Relaxed structures: VZn3Ga3

One point defect at a time was put into VZn3Ga3: V-on-Zn antisite; V interstitial. The perfect cell has 28 atoms. Its lattice was held, and the atoms relaxed.

A neutral V-on-Zn antisite in VZn3Ga3 (R-3m), 28-atom cell, spin-polarized, relaxed in r2SCAN (doubtful):
{"group": "C2/m", "cell": {"a": 10.872, "b": 10.569, "c": 7.581, "beta": 92.26}, "sites": [["Ga", "2c", 0, 0, 0.5], ["Ga", "2d", 0, 0.5, 0.5], ["Ga", "4e", 0.25, 0.25, 0], ["Ga", "8j", 0.1211, 0.3735, 0.7537], ["Ga", "8j", 0.124, 0.1245, 0.7483], ["V", "2b", 0, 0.5, 0], ["V", "4h", 0, 0.2498, 0.5], ["V", "4i", 0.2495, 0, 0.9994], ["Zn", "2a", 0, 0, 0], ["Zn", "4f", 0.25, 0.25, 0.5], ["Zn", "8j", 0.1264, 0.374, 0.2521], ["Zn", "8j", 0.1273, 0.1239, 0.2522]]}

A neutral V-on-Zn antisite in VZn3Ga3 (R-3m), 28-atom cell, spin-polarized, relaxed in PBEsol:
{"group": "C2/m", "cell": {"a": 10.818, "b": 10.53, "c": 7.548, "beta": 92.15}, "sites": [["Ga", "2c", 0, 0, 0.5], ["Ga", "2d", 0, 0.5, 0.5], ["Ga", "4e", 0.25, 0.25, 0], ["Ga", "8j", 0.1147, 0.373, 0.7599], ["Ga", "8j", 0.1258, 0.1243, 0.7462], ["V", "2b", 0, 0.5, 0], ["V", "4h", 0, 0.2479, 0.5], ["V", "4i", 0.2483, 0.5, 0.0015], ["Zn", "2a", 0, 0, 0], ["Zn", "4f", 0.25, 0.25, 0.5], ["Zn", "8j", 0.1245, 0.3736, 0.2488], ["Zn", "8j", 0.13, 0.123, 0.2524]]}

A neutral V interstitial in VZn3Ga3 (R-3m), 28-atom cell, relaxed in r2SCAN:
{"group": "R-3m", "cell": {"a": 10.569, "c": 13.498}, "sites": [["Ga", "18g", 0, 0.2489, 0.5], ["Ga", "18h", 0.0837, 0.1674, 0.1636], ["V", "3a", 0, 0, 0], ["V", "3b", 0, 0, 0.5], ["V", "9d", 0, 0.5, 0.5], ["Zn", "18f", 0, 0.2542, 0], ["Zn", "18h", 0.0825, 0.1649, 0.6684]]}

A neutral V interstitial in VZn3Ga3 (R-3m), 28-atom cell, relaxed in PBEsol:
{"group": "R-3m", "cell": {"a": 10.53, "c": 13.421}, "sites": [["Ga", "18g", 0, 0.249, 0.5], ["Ga", "18h", 0.0837, 0.1675, 0.164], ["V", "3a", 0, 0, 0], ["V", "3b", 0, 0, 0.5], ["V", "9d", 0, 0.5, 0.5], ["Zn", "18f", 0, 0.2544, 0], ["Zn", "18h", 0.0825, 0.165, 0.6682]]}
